Relaxed structures from a DFT study of these cases:
- bis(ethylcyclopentadienyl)ruthenium adsorbed on a full inhibitor layer of tris(dimethylamino)(methyl)silane (bound by SiMe(NMe2)3 + H* → SiC5H15N2* + C2H7N; 1.4 per nm²) on amorphous SiO2 with 4.1 OH per nm²
- the reaction O-H* + Ru(EtCp)2 → O-Ru(EtCp)* + EtCpH (Ru(EtCp)2 = bis(ethylcyclopentadienyl)ruthenium) at a full inhibitor layer of tris(dimethylamino)(methyl)silane (bound by SiMe(NMe2)3 + H* → SiC5H15N2* + C2H7N; 1.4 per nm²) on amorphous SiO2 with 4.1 OH per nm²
- the reaction O-[C5H15N2Si]* + Ru(EtCp)2 → O-Ru(EtCp)* + [C5H15N2Si]EtCp (Ru(EtCp)2 = bis(ethylcyclopentadienyl)ruthenium) at a full inhibitor layer of tris(dimethylamino)(methyl)silane (bound by SiMe(NMe2)3 + H* → SiC5H15N2* + C2H7N; 1.4 per nm²) on amorphous SiO2 with 4.1 OH per nm²
- bis(ethylcyclopentadienyl)ruthenium adsorbed on a full inhibitor layer of tris(dimethylamino)(methyl)silane (bound by SiMe(NMe2)3 + H* → SiC5H15N2* + C2H7N; 1.4 per nm²), less one molecule per cell, on amorphous SiO2 with 4.1 OH per nm²
- the reaction O-H* + Ru(EtCp)2 → O-Ru(EtCp)* + EtCpH (Ru(EtCp)2 = bis(ethylcyclopentadienyl)ruthenium) at a full inhibitor layer of tris(dimethylamino)(methyl)silane (bound by SiMe(NMe2)3 + H* → SiC5H15N2* + C2H7N; 1.4 per nm²), less one molecule per cell, on amorphous SiO2 with 4.1 OH per nm²
- the reaction O-[C5H15N2Si]* + Ru(EtCp)2 → O-Ru(EtCp)* + [C5H15N2Si]EtCp (Ru(EtCp)2 = bis(ethylcyclopentadienyl)ruthenium) at a full inhibitor layer of tris(dimethylamino)(methyl)silane (bound by SiMe(NMe2)3 + H* → SiC5H15N2* + C2H7N; 1.4 per nm²), less one molecule per cell, on amorphous SiO2 with 4.1 OH per nm²

They can include metastable forms and reference structures, such as a clean host or a free molecule. Learned potentials proposed many of the starting structures, and made any amorphous part.

A slab (C24H58N4O60RuSi31), relaxed in r2SCAN+rVV10 with the first 34 atoms held:
178
Lattice="12.0481 0 0 -0.1842 12.0409 0 0 0 30" pbc="T T F"
H 6.495 8.504 6
H 1.397 2.37 6.221
H 5.891 4.253 6.189
H 11.44 11.547 6.235
O 0.269 11.591 6.618
O 0.771 2.226 6.933
O 8.161 3.645 7.092
H 10.633 4.226 7.212
Si 6.606 3.958 7.436
Si 6.571 8.685 7.449
Si 0.771 0.764 7.654
O 7.192 10.182 7.744
H 2.94 4.14 7.884
Si 9.444 3.98 8.027
O 5.941 2.668 8.148
O 7.549 7.546 8.092
O 5.076 8.57 8.086
O 2.237 0.405 8.21
O 6.488 5.182 8.481
O 9.145 0.083 8.704
O 11.695 0.874 8.784
O 9.067 5.368 8.81
O 3.884 10.753 8.875
O 9.703 2.679 8.951
Si 7.654 6.183 8.968
Si 7.948 10.878 9.001
Si 3.326 0.06 9.346
Si 10.2 1.178 9.301
Si 4.285 9.267 9.312
O 8.806 9.659 9.647
O 2.968 8.441 9.835
O 6.863 11.426 10.101
O 5.329 9.28 10.562
O 2.308 11.819 10.685
Si 3.013 4.286 9.333
O 3.008 5.883 9.474
O 4.478 1.162 9.667
Si 5.372 2.516 9.668
O 4.385 3.742 9.996
O 1.805 3.561 10.143
O 7.346 6.42 10.541
Si 2.838 7.021 10.577
O 6.569 2.651 10.775
O 10.385 1.101 10.905
Si 9.179 9.497 11.216
O 1.406 6.771 11.296
O 10.665 10.049 11.414
O 4.125 7.048 11.58
O 11.8 3.221 11.661
Si 1.367 3.293 11.686
O 9.031 7.981 11.71
Si 7.094 11.524 11.703
O 9.117 3.173 11.802
Si 4.988 8.393 11.916
O 8.016 0.875 11.961
Si 10.506 2.316 11.982
Si 7.666 2.447 11.957
Si 7.715 7.07 11.97
Si 2.008 0.293 12.127
O 8.124 10.351 12.113
O 2.055 1.918 12.234
O 0.296 11.884 12.307
O 6.422 7.932 12.503
O 1.827 4.558 12.613
Si 11.451 10.609 12.7
O 5.835 11.487 12.729
Si 1.213 6.066 12.76
O 4.066 9.263 12.919
O 8.087 6.02 13.137
O 0.363 9.39 13.148
O 2.7 11.575 13.252
H 4.637 3.868 13.431
O 11.782 5.966 13.396
O 10.722 1.759 13.492
O 7.152 2.761 13.458
H 5.899 5.091 13.539
H 4.189 5.574 13.539
O 1.952 7.172 13.721
O 10.379 11.154 13.796
C 4.905 4.826 13.891
Si 3.34 10.267 13.967
Si 1.103 8.472 14.259
H 7.851 10.48 14.395
Si 5.849 11.446 14.385
Si 10.25 0.567 14.487
O 8.659 0.8 14.685
Si 8.387 6.456 14.694
Si 7.44 1.882 14.807
O 8.242 8.053 14.848
H 7.409 8.535 14.784
O 7.002 10.4 14.85
O 2.25 9.457 14.864
O 6.166 0.89 15.007
Si 11.491 6.291 15.008
O 4.474 10.835 14.956
O 9.887 6.125 15.143
H 5.205 7.826 15.088
O -0.071 7.886 15.202
N 4.881 4.703 15.343
H 3.401 3.226 15.4
H 2.756 4.875 15.46
O 7.366 5.62 15.644
C 3.584 4.234 15.794
O 10.958 0.544 15.933
H 7.623 3.817 15.884
O 7.723 2.861 16.043
O 0.273 5.38 15.99
H 10.513 9.517 16.032
H 10.849 3.719 16.084
C 5.335 7.568 16.144
H 8.876 10.113 16.128
Si 5.823 5.777 16.276
H 1.014 11.545 16.28
H 1.45 3.114 16.438
H 4.37 7.741 16.628
H 6.052 8.274 16.567
H 1.973 7.416 16.688
C 9.804 10.027 16.685
H 3.55 4.185 16.88
H 0.757 1.627 17.01
C 10.707 3.537 17.147
H 10.059 2.656 17.249
C 1.121 2.599 17.345
C 1.148 11.267 17.326
Si 10.467 11.643 17.29
H 1.436 10.208 17.362
H 7.689 11.381 17.424
H 5.601 3.232 17.512
H 9.591 9.36 17.523
H 9.301 5.288 17.642
C 1.621 7.252 17.694
H 1.989 11.848 17.72
H 11.835 8.54 17.793
H 3.129 1.959 17.86
C -0.028 3.369 17.881
C 10.185 4.727 17.916
N 5.754 5.289 17.915
H 7.559 0.972 18.027
Ru 0.18 5.622 18.106
N -0.065 11.522 18.086
C 8.084 0.032 18.239
C 2.261 2.419 18.334
C 5.841 3.901 18.337
C 0.434 7.815 18.261
N 9.513 0.257 18.385
H 3.153 5.822 18.457
C 2.229 6.362 18.61
H 2.579 3.381 18.747
H 6.851 3.646 18.689
H 5.985 7.239 18.673
C 6.074 6.202 18.995
H 1.958 1.781 19.169
H 5.139 3.711 19.16
C 11.847 3.809 19.209
C 10.689 4.659 19.237
H 7.476 11.651 19.161
H 9.278 2.157 19.278
H 9.586 7.352 19.349
C 9.798 1.203 19.441
H 7.096 6.047 19.373
H 10.865 1.411 19.494
H 10.081 9.031 19.542
C 0.083 11.165 19.481
C 0.29 7.253 19.569
H 0.505 10.157 19.593
H 5.389 6.054 19.84
C 1.383 6.341 19.763
H 11.17 11.189 19.995
H 0.762 11.858 19.999
H 0.439 3.59 20.051
H 10.291 5.152 20.112
C 9.986 8.077 20.061
H 9.47 0.812 20.415
C 11.331 7.622 20.611
H 1.552 5.764 20.662
H 9.262 8.211 20.866
H 11.762 8.427 21.221
H 11.204 6.776 21.294

A slab (C17H48N4O60RuSi31), relaxed in r2SCAN+rVV10 with the first 34 atoms held:
161
Lattice="12.0481 0 0 -0.1842 12.0409 0 0 0 30" pbc="T T F"
H 6.495 8.504 6
H 1.397 2.37 6.221
H 5.891 4.253 6.189
H 11.44 11.547 6.235
O 0.269 11.591 6.618
O 0.771 2.226 6.933
O 8.161 3.645 7.092
H 10.633 4.226 7.212
Si 6.606 3.958 7.436
Si 6.571 8.685 7.449
Si 0.771 0.764 7.654
O 7.192 10.182 7.744
H 2.94 4.14 7.884
Si 9.444 3.98 8.027
O 5.941 2.668 8.148
O 7.549 7.546 8.092
O 5.076 8.57 8.086
O 2.237 0.405 8.21
O 6.488 5.182 8.481
O 9.145 0.083 8.704
O 11.695 0.874 8.784
O 9.067 5.368 8.81
O 3.884 10.753 8.875
O 9.703 2.679 8.951
Si 7.654 6.183 8.968
Si 7.948 10.878 9.001
Si 3.326 0.06 9.346
Si 10.2 1.178 9.301
Si 4.285 9.267 9.312
O 8.806 9.659 9.647
O 2.968 8.441 9.835
O 6.863 11.426 10.101
O 5.329 9.28 10.562
O 2.308 11.819 10.685
Si 3.022 4.29 9.327
O 3.034 5.886 9.459
O 4.475 1.162 9.663
Si 5.369 2.513 9.666
O 4.389 3.744 9.994
O 1.814 3.567 10.131
O 7.341 6.419 10.544
Si 2.85 7.017 10.565
O 6.545 2.635 10.791
O 10.363 1.098 10.901
O 1.401 6.774 11.247
Si 9.18 9.491 11.217
O 10.663 10.042 11.441
O 11.774 3.247 11.577
O 4.124 7.039 11.586
O 9.078 3.194 11.741
Si 1.34 3.298 11.662
O 9.023 7.975 11.712
Si 7.096 11.51 11.71
Si 10.476 2.359 11.921
Si 4.975 8.396 11.917
O 7.993 0.873 11.998
Si 7.649 2.446 11.965
Si 7.7 7.076 11.975
Si 1.996 0.29 12.128
O 8.133 10.348 12.108
O 2.017 1.92 12.225
O 0.288 11.875 12.31
O 6.411 7.947 12.509
O 1.771 4.567 12.599
Si 1.163 6.082 12.702
Si 11.431 10.618 12.733
O 5.845 11.431 12.745
O 4.029 9.254 12.906
O 8.046 6.045 13.166
O 0.318 9.398 13.218
O 11.692 6.028 13.256
O 2.688 11.572 13.261
O 10.687 1.832 13.427
O 7.18 2.782 13.479
O 1.898 7.161 13.694
H 4.43 3.775 13.802
H 5.707 4.99 13.763
H 4.005 5.495 13.847
O 10.369 11.206 13.821
Si 3.322 10.255 13.972
C 4.734 4.752 14.191
Si 1.074 8.45 14.293
Si 5.868 11.419 14.4
Si 10.292 0.656 14.456
Si 8.375 6.451 14.725
H 7.94 10.691 14.736
O 8.706 0.837 14.754
Si 7.452 1.89 14.827
H 7.568 8.623 14.821
Si 11.45 6.238 14.888
O 8.336 8.047 14.943
O 2.239 9.436 14.879
O 7.036 10.416 14.932
O 4.486 10.798 14.947
O 6.187 0.878 14.983
H 5.281 7.782 15.036
O 9.871 6.018 15.14
O -0.108 7.81 15.204
N 4.814 4.708 15.651
O 0.318 5.244 15.725
O 7.325 5.631 15.659
H 1.542 0.834 15.847
O 11.155 0.774 15.795
H 3.269 3.303 15.83
H 7.585 3.825 15.917
H 2.738 4.974 15.951
O 7.669 2.868 16.078
C 5.32 7.609 16.116
C 3.575 4.274 16.237
Si 5.85 5.856 16.411
H 10.644 9.739 16.353
H 4.308 7.773 16.494
H 5.974 8.374 16.54
H 2.564 11.847 16.645
C 1.908 0.491 16.814
H 9.118 10.487 16.803
C 10.165 10.38 17.096
Si 11.041 12.014 17.245
H 3.645 4.201 17.322
Ru 1.396 5.817 17.305
H 2.222 8.531 17.332
H 2.305 1.365 17.356
N 0.668 11.876 17.557
H 10.334 5.24 17.722
H 5.8 3.414 17.805
H 11.681 7.962 17.833
C 1.864 7.737 17.974
N 5.917 5.496 18.077
H 10.172 9.851 18.053
H 8.489 1.571 18.239
C 0.481 7.437 18.245
H 10.596 2.971 18.343
N 10.476 0.86 18.503
H 9.733 6.69 18.526
H 8.462 11.868 18.522
C 6.013 4.139 18.589
H 0.079 2.143 18.675
C 10.076 5.666 18.693
H 3.752 6.745 18.678
C 2.676 6.811 18.709
H 6.165 7.497 18.682
H 1.945 10.673 18.722
C 9.053 0.803 18.787
C 1.113 11.378 18.842
C 11.054 2.133 18.884
H 7.019 3.923 18.972
H 9.239 5.097 19.101
C 0.441 6.294 19.111
C 6.263 6.486 19.079
H 5.303 3.99 19.413
C 1.808 5.919 19.392
H 7.293 6.362 19.438
H 0.304 10.857 19.357
H 1.643 0.149 19.5
C 11.269 5.62 19.641
H 8.877 0.957 19.859
H 11.523 4.583 19.875
H 10.915 2.309 19.96
H 2.109 5.075 19.996
H 5.602 6.401 19.952
H 11.004 6.09 20.597

A slab (C19H44N2O60RuSi30), relaxed in r2SCAN+rVV10 with the first 34 atoms held:
156
Lattice="12.0481 0 0 -0.1842 12.0409 0 0 0 27.5" pbc="T T F"
H 6.495 8.504 6
H 1.397 2.37 6.221
H 5.891 4.253 6.189
H 11.44 11.547 6.235
O 0.269 11.591 6.618
O 0.771 2.226 6.933
O 8.161 3.645 7.092
H 10.633 4.226 7.212
Si 6.606 3.958 7.436
Si 6.571 8.685 7.449
Si 0.771 0.764 7.654
O 7.192 10.182 7.743
H 2.94 4.14 7.884
Si 9.444 3.98 8.027
O 5.941 2.668 8.148
O 7.549 7.546 8.092
O 5.076 8.57 8.086
O 2.237 0.405 8.21
O 6.488 5.182 8.481
O 9.145 0.083 8.704
O 11.695 0.874 8.784
O 9.067 5.368 8.81
O 3.884 10.753 8.875
O 9.703 2.679 8.951
Si 7.654 6.183 8.968
Si 7.948 10.878 9
Si 3.326 0.06 9.347
Si 10.2 1.178 9.301
Si 4.285 9.267 9.312
O 8.806 9.659 9.647
O 2.968 8.441 9.835
O 6.863 11.426 10.101
O 5.329 9.28 10.562
O 2.308 11.819 10.685
Si 3.028 4.295 9.321
O 3.056 5.891 9.438
O 4.473 1.16 9.66
Si 5.364 2.51 9.662
O 4.388 3.74 9.994
O 1.81 3.583 10.119
O 7.343 6.42 10.543
Si 2.861 7.011 10.553
O 6.541 2.617 10.782
O 10.36 1.109 10.903
O 1.405 6.75 11.216
Si 9.173 9.502 11.225
O 11.756 3.283 11.544
O 10.633 10.082 11.518
Si 1.326 3.305 11.642
O 4.131 7.029 11.577
O 9.051 3.205 11.724
O 9.025 7.981 11.705
Si 7.086 11.51 11.71
Si 10.46 2.393 11.895
Si 4.977 8.387 11.916
O 7.975 0.873 12.036
Si 7.628 2.449 11.969
Si 7.704 7.079 11.971
Si 1.991 0.275 12.132
O 8.115 10.346 12.111
O 1.969 1.909 12.193
O 0.306 11.818 12.383
O 6.415 7.944 12.509
O 1.773 4.56 12.596
Si 1.182 6.086 12.685
O 5.823 11.406 12.725
Si 11.379 10.628 12.841
O 4.016 9.243 12.892
O 8.081 6.056 13.157
O 11.72 6.023 13.271
O 2.724 11.584 13.251
O 10.679 1.898 13.409
O 0.135 9.346 13.397
O 7.139 2.817 13.467
O 1.905 7.193 13.644
O 10.343 11.305 13.914
Si 3.321 10.245 13.96
Si 1.066 8.414 14.347
Si 5.867 11.398 14.377
Si 10.28 0.777 14.496
Si 8.387 6.44 14.72
O 8.71 0.995 14.839
H 2.912 1.817 14.81
Si 7.369 1.944 14.837
H 7.613 8.647 14.815
H 7.959 10.744 14.807
O 6.165 0.861 14.938
H 1.368 2.684 14.869
Si 11.466 6.162 14.901
O 2.208 9.46 14.854
O 7.056 10.425 14.917
O 4.496 10.764 14.937
O 8.327 8.023 15.006
H 4.52 5.459 15.115
O 9.885 6.009 15.143
O 0.032 7.641 15.343
H 5.695 7.886 15.366
C 2.207 2.331 15.471
O 7.365 5.545 15.618
O 0.244 5.049 15.694
O 11.162 0.986 15.806
C 4.224 6.244 15.795
H 2.718 3.215 15.88
H 7.355 3.899 15.909
C 4.851 7.523 15.932
O 7.367 2.931 16.094
H 11.973 4.234 16.184
H 6.732 5.971 16.238
N 1.753 1.436 16.522
H 3.528 0.315 16.654
C 3.115 6.212 16.688
H 2.41 5.403 16.797
C 4.131 8.269 16.911
Si 0.126 1.423 17.011
H 9.642 2.804 16.974
H 4.352 9.28 17.214
C 2.852 0.89 17.296
N 11.693 3.064 17.414
C 3.046 7.463 17.381
H 10.064 4.385 17.631
C 10.276 3.312 17.698
H 3.447 1.686 17.768
H 1.064 8.082 17.772
H 6.914 9.153 17.786
Ru 4.944 6.49 17.857
H 2.484 0.229 18.081
H 6.447 3.967 18.12
H 7.877 6.254 18.136
H -0.018 11.271 18.148
H 1.549 3.515 18.198
C 1.974 7.865 18.345
C 11.91 0.244 18.418
C 0.497 3.701 18.423
H 0.335 4.783 18.414
H 8.433 8.555 18.443
H 2.5 9.953 18.581
H 10.846 0.212 18.663
H 9.993 2.977 18.705
C 6.195 4.87 18.656
C 6.947 6.088 18.658
C 7.521 9.101 18.692
H 1.73 7.008 18.981
H 7.81 10.115 18.973
C 2.334 9.07 19.202
H 0.404 0.531 19.321
H 0.283 3.334 19.437
C 5.062 5.061 19.501
C 6.284 7.041 19.495
H 4.298 4.328 19.712
C 6.752 8.425 19.821
H 3.25 8.888 19.768
H 1.534 9.304 19.905
C 5.117 6.392 20.018
H 5.883 9.031 20.096
H 4.398 6.843 20.686
H 7.385 8.379 20.717

A slab (C19H44N2O60RuSi30), relaxed in r2SCAN+rVV10 with the first 34 atoms held:
156
Lattice="12.0481 0 0 -0.1842 12.0409 0 0 0 27.5" pbc="T T F"
H 6.495 8.504 6
H 1.397 2.37 6.221
H 5.891 4.253 6.189
H 11.44 11.547 6.235
O 0.269 11.591 6.618
O 0.771 2.226 6.933
O 8.161 3.645 7.092
H 10.633 4.226 7.212
Si 6.606 3.958 7.436
Si 6.571 8.685 7.449
Si 0.771 0.764 7.654
O 7.192 10.182 7.743
H 2.94 4.14 7.884
Si 9.444 3.98 8.027
O 5.941 2.668 8.148
O 7.549 7.546 8.092
O 5.076 8.57 8.086
O 2.237 0.405 8.21
O 6.488 5.182 8.481
O 9.145 0.083 8.704
O 11.695 0.874 8.784
O 9.067 5.368 8.81
O 3.884 10.753 8.875
O 9.703 2.679 8.951
Si 7.654 6.183 8.968
Si 7.948 10.878 9
Si 3.326 0.06 9.347
Si 10.2 1.178 9.301
Si 4.285 9.267 9.312
O 8.806 9.659 9.647
O 2.968 8.441 9.835
O 6.863 11.426 10.101
O 5.329 9.28 10.562
O 2.308 11.819 10.685
Si 3.029 4.292 9.319
O 3.061 5.889 9.435
O 4.474 1.158 9.66
Si 5.365 2.509 9.662
O 4.385 3.737 9.996
O 1.806 3.58 10.11
O 7.346 6.413 10.545
Si 2.861 7.01 10.547
O 6.544 2.618 10.777
O 10.356 1.108 10.904
O 1.4 6.752 11.202
Si 9.169 9.496 11.226
O 11.756 3.277 11.544
O 10.633 10.069 11.517
Si 1.325 3.302 11.633
O 4.126 7.03 11.576
O 9.052 3.203 11.731
O 9.021 7.975 11.706
Si 7.084 11.514 11.709
Si 10.46 2.388 11.901
Si 4.98 8.384 11.914
O 7.971 0.877 12.039
Si 7.625 2.455 11.971
Si 7.705 7.067 11.979
Si 1.984 0.276 12.129
O 8.112 10.347 12.111
O 1.974 1.91 12.187
O 0.293 11.833 12.374
O 6.413 7.932 12.509
O 1.774 4.563 12.579
Si 1.184 6.089 12.669
O 5.82 11.411 12.723
Si 11.369 10.64 12.834
O 4.029 9.241 12.901
O 8.078 6.041 13.167
O 2.708 11.574 13.25
O 11.731 6.026 13.268
O 10.686 1.895 13.415
O 0.154 9.379 13.4
O 7.123 2.834 13.461
O 1.911 7.202 13.623
O 10.313 11.308 13.892
Si 3.328 10.25 13.96
H 4.8 5.835 14.332
Si 1.074 8.426 14.333
H 3.472 4.683 14.434
Si 5.867 11.411 14.376
Si 10.254 0.775 14.494
Si 8.422 6.453 14.719
H 7.96 10.657 14.659
O 8.691 1.031 14.829
H 2.903 1.812 14.848
Si 7.344 1.968 14.837
H 1.273 2.505 14.79
O 6.146 0.877 14.93
Si 11.495 6.167 14.901
O 8.371 8.051 14.917
H 7.574 8.596 14.863
O 2.239 9.438 14.863
O 7.056 10.439 14.914
O 4.496 10.775 14.939
C 4.276 5.148 15.003
O 9.916 6.011 15.13
H 4.979 4.366 15.298
O 0.049 7.654 15.332
C 2.113 2.274 15.449
O 0.289 5.076 15.708
O 7.446 5.595 15.702
H 5.115 8.43 15.669
O 11.126 0.936 15.816
H 2.498 3.225 15.839
H 2.959 6.597 15.886
H 7.361 3.912 15.96
O 7.312 2.942 16.102
H -0.039 4.246 16.159
C 3.722 5.891 16.221
H 6.73 6.063 16.158
N 1.699 1.381 16.518
C 5.39 7.867 16.548
H 3.532 0.379 16.746
H 9.608 2.796 16.901
H 3.217 5.194 16.896
Si 0.077 1.394 17.024
C 4.778 6.635 16.973
C 2.811 0.951 17.342
N 11.65 3.046 17.382
H 7.046 9.092 17.429
H 2.387 9.846 17.373
H 10.025 4.381 17.55
C 6.408 8.224 17.491
C 10.23 3.308 17.632
H 1.397 7.114 17.554
H 3.353 1.807 17.775
H 2.467 0.316 18.157
H 1.488 3.509 18.202
C 5.438 6.241 18.188
H 0.006 11.289 18.238
H 11.746 8.791 18.254
C 2.772 9.511 18.326
C 0.43 3.68 18.411
H 0.257 4.758 18.406
C 11.869 0.252 18.459
C 6.436 7.217 18.504
Ru 4.477 8.174 18.482
H 9.921 2.983 18.635
H 11.181 7.158 18.585
C 1.295 7.366 18.612
H 10.802 0.171 18.68
H 5.218 5.348 18.754
H 4.321 11.057 18.814
C -0.116 7.902 18.859
C 2.366 8.325 19.019
C 3.802 10.15 19.085
H 1.446 6.438 19.169
H 0.324 0.597 19.364
H 0.204 3.302 19.418
H 7.102 7.192 19.353
H 11.787 8.168 19.908
C 3.153 8.246 20.214
C 4.037 9.366 20.255
H 3.084 7.462 20.953
H 4.757 9.582 21.03

A slab (C19H44N2O60RuSi30), relaxed in r2SCAN+rVV10 with the first 34 atoms held:
156
Lattice="12.0481 0 0 -0.1842 12.0409 0 0 0 27.5" pbc="T T F"
H 6.495 8.504 6
H 1.397 2.37 6.221
H 5.891 4.253 6.189
H 11.44 11.547 6.235
O 0.269 11.591 6.618
O 0.771 2.226 6.933
O 8.161 3.645 7.092
H 10.633 4.226 7.212
Si 6.606 3.958 7.436
Si 6.571 8.685 7.449
Si 0.771 0.764 7.654
O 7.192 10.182 7.743
H 2.94 4.14 7.884
Si 9.444 3.98 8.027
O 5.941 2.668 8.148
O 7.549 7.546 8.092
O 5.076 8.57 8.086
O 2.237 0.405 8.21
O 6.488 5.182 8.481
O 9.145 0.083 8.704
O 11.695 0.874 8.784
O 9.067 5.368 8.81
O 3.884 10.753 8.875
O 9.703 2.679 8.951
Si 7.654 6.183 8.968
Si 7.948 10.878 9
Si 3.326 0.06 9.347
Si 10.2 1.178 9.301
Si 4.285 9.267 9.312
O 8.806 9.659 9.647
O 2.968 8.441 9.835
O 6.863 11.426 10.101
O 5.329 9.28 10.562
O 2.308 11.819 10.685
Si 3.028 4.295 9.321
O 3.052 5.892 9.441
O 4.472 1.161 9.659
Si 5.364 2.51 9.661
O 4.389 3.742 9.994
O 1.812 3.581 10.121
O 7.342 6.417 10.542
Si 2.859 7.013 10.556
O 6.543 2.616 10.778
O 10.361 1.11 10.903
O 1.403 6.753 11.223
Si 9.173 9.501 11.225
O 11.757 3.285 11.542
O 10.633 10.081 11.521
Si 1.327 3.306 11.644
O 4.13 7.03 11.579
O 9.052 3.206 11.719
O 9.025 7.98 11.701
Si 7.087 11.512 11.709
Si 10.462 2.395 11.893
Si 4.978 8.388 11.917
O 7.977 0.874 12.036
Si 7.63 2.451 11.964
Si 7.705 7.077 11.969
Si 1.991 0.275 12.133
O 8.113 10.345 12.111
O 1.968 1.909 12.195
O 0.304 11.82 12.383
O 6.417 7.943 12.509
O 1.773 4.561 12.598
Si 1.182 6.088 12.692
O 5.824 11.413 12.725
Si 11.377 10.631 12.843
O 4.021 9.245 12.894
O 8.085 6.052 13.154
O 11.722 6.023 13.283
O 2.724 11.584 13.251
O 10.68 1.903 13.408
O 0.137 9.352 13.402
O 7.138 2.824 13.46
O 1.905 7.194 13.651
O 10.339 11.311 13.913
Si 3.324 10.247 13.961
Si 1.068 8.419 14.352
Si 5.868 11.409 14.376
Si 10.279 0.784 14.495
Si 8.393 6.458 14.711
O 8.71 1.009 14.842
H 2.923 1.85 14.822
Si 7.368 1.958 14.833
H 7.642 8.671 14.766
H 7.962 10.769 14.82
O 6.166 0.872 14.938
H 1.382 2.721 14.895
Si 11.467 6.17 14.912
O 2.215 9.462 14.857
O 7.06 10.439 14.917
O 4.499 10.774 14.935
O 8.357 8.048 14.959
O 9.885 6.016 15.149
H 4.6 5.579 15.177
O 0.033 7.651 15.348
C 2.217 2.351 15.492
H 5.762 8.011 15.489
O 7.354 5.591 15.617
O 0.247 5.067 15.717
O 11.162 0.989 15.806
H 2.73 3.223 15.923
H 7.334 3.921 15.885
C 4.285 6.356 15.859
C 4.905 7.636 16.026
O 7.364 2.957 16.081
H 11.98 4.244 16.192
H 6.746 6.01 16.265
N 1.755 1.432 16.52
H 3.529 0.307 16.612
C 3.154 6.309 16.723
H 2.452 5.494 16.809
Si 0.129 1.419 17.01
H 9.65 2.807 16.969
C 4.157 8.365 16.998
C 2.849 0.85 17.275
H 4.375 9.37 17.326
N 11.699 3.06 17.419
C 3.062 7.551 17.428
H 7.334 8.888 17.511
H 10.072 4.383 17.638
C 10.282 3.309 17.699
H 8.592 6.699 17.689
H 3.441 1.622 17.79
H 1.115 8.296 17.774
Ru 4.955 6.577 17.938
H 2.475 0.152 18.024
H 9.024 9.11 17.972
H 7.064 4.495 18.06
H -0.018 11.26 18.133
H 1.554 3.51 18.208
C 8.066 8.7 18.297
C 11.915 0.233 18.41
C 0.501 3.692 18.433
H 0.336 4.773 18.431
C 1.965 7.939 18.369
C 8.188 7.205 18.57
H 10.852 0.201 18.662
H 9.993 2.968 18.702
C 6.507 5.197 18.662
H 1.61 7.04 18.883
H 2.656 9.929 18.888
C 6.905 6.542 18.97
H 7.753 9.244 19.191
H 0.415 0.512 19.311
H 4.727 3.991 19.283
C 5.274 4.92 19.324
H 0.287 3.317 19.444
H 8.921 7.04 19.37
C 2.36 9.003 19.385
C 5.899 7.086 19.831
H 3.203 8.668 19.991
H 1.526 9.237 20.049
C 4.898 6.09 20.052
H 5.893 8.085 20.24
H 4.009 6.206 20.653

A slab (C5H26N2O60Si30), relaxed in r2SCAN+rVV10 with the first 34 atoms held:
123
Lattice="12.0481 0 0 -0.1842 12.0409 0 0 0 27.5" pbc="T T F"
H 6.495 8.504 6
H 1.397 2.37 6.221
H 5.891 4.253 6.189
H 11.44 11.547 6.235
O 0.269 11.591 6.618
O 0.771 2.226 6.933
O 8.161 3.645 7.092
H 10.633 4.226 7.212
Si 6.606 3.958 7.436
Si 6.571 8.685 7.449
Si 0.771 0.764 7.654
O 7.192 10.182 7.743
H 2.94 4.14 7.884
Si 9.444 3.98 8.027
O 5.941 2.668 8.148
O 7.549 7.546 8.092
O 5.076 8.57 8.086
O 2.237 0.405 8.21
O 6.488 5.182 8.481
O 9.145 0.083 8.704
O 11.695 0.874 8.784
O 9.067 5.368 8.81
O 3.884 10.753 8.875
O 9.703 2.679 8.951
Si 7.654 6.183 8.968
Si 7.948 10.878 9
Si 3.326 0.06 9.347
Si 10.2 1.178 9.301
Si 4.285 9.267 9.312
O 8.806 9.659 9.647
O 2.968 8.441 9.835
O 6.863 11.426 10.101
O 5.329 9.28 10.562
O 2.308 11.819 10.685
Si 3.025 4.295 9.321
O 3.042 5.891 9.443
O 4.472 1.161 9.659
Si 5.362 2.512 9.661
O 4.387 3.744 9.992
O 1.81 3.578 10.119
O 7.343 6.412 10.545
Si 2.856 7.014 10.557
O 6.541 2.619 10.777
O 10.356 1.108 10.903
O 1.402 6.762 11.231
Si 9.172 9.499 11.226
O 11.756 3.281 11.54
O 10.636 10.067 11.525
Si 1.326 3.305 11.642
O 4.129 7.029 11.576
O 9.052 3.207 11.72
O 9.018 7.978 11.707
Si 7.085 11.513 11.708
Si 10.46 2.393 11.893
Si 4.973 8.389 11.914
O 7.972 0.877 12.037
Si 7.628 2.454 11.963
Si 7.696 7.078 11.972
Si 1.989 0.276 12.132
O 8.116 10.35 12.11
O 1.971 1.909 12.194
O 0.298 11.829 12.37
O 6.411 7.946 12.507
O 1.765 4.562 12.595
Si 1.18 6.088 12.696
O 5.821 11.409 12.72
Si 11.381 10.634 12.84
O 4.013 9.245 12.889
O 8.067 6.059 13.171
O 11.718 6.031 13.284
O 2.712 11.578 13.258
O 10.679 1.902 13.408
O 0.167 9.372 13.399
O 7.137 2.83 13.459
O 1.908 7.187 13.664
O 10.338 11.31 13.906
Si 3.326 10.245 13.964
Si 1.076 8.424 14.354
Si 5.871 11.405 14.373
Si 10.274 0.782 14.493
Si 8.399 6.487 14.711
O 8.705 1.011 14.834
H 2.93 1.909 14.795
Si 7.363 1.956 14.827
H 1.354 2.712 14.85
H 7.597 8.668 14.821
H 7.974 10.751 14.759
O 6.159 0.873 14.927
Si 11.472 6.184 14.916
O 2.239 9.441 14.874
O 7.071 10.446 14.908
O 4.508 10.759 14.935
O 8.344 8.071 14.976
O 9.884 6.04 15.152
O 0.028 7.669 15.344
C 2.194 2.375 15.458
O 7.318 5.657 15.633
O 0.256 5.09 15.722
O 11.148 0.982 15.808
H 2.657 3.267 15.902
H 7.308 3.909 15.895
O 7.362 2.951 16.081
H -0.042 4.257 16.191
H 3.578 0.388 16.532
N 1.754 1.424 16.467
H 7.092 6.077 16.466
H 9.667 2.836 16.941
Si 0.139 1.419 16.99
C 2.86 0.852 17.214
N 11.718 3.064 17.395
H 10.104 4.392 17.645
C 10.304 3.316 17.681
H 3.403 1.615 17.792
H 2.509 0.085 17.903
H -0.014 11.272 18.135
H 1.573 3.487 18.192
C 11.946 0.252 18.409
C 0.523 3.679 18.417
H 0.372 4.761 18.423
H 10.892 0.243 18.696
H 10.013 2.954 18.676
H 0.481 0.534 19.287
H 0.302 3.297 19.423
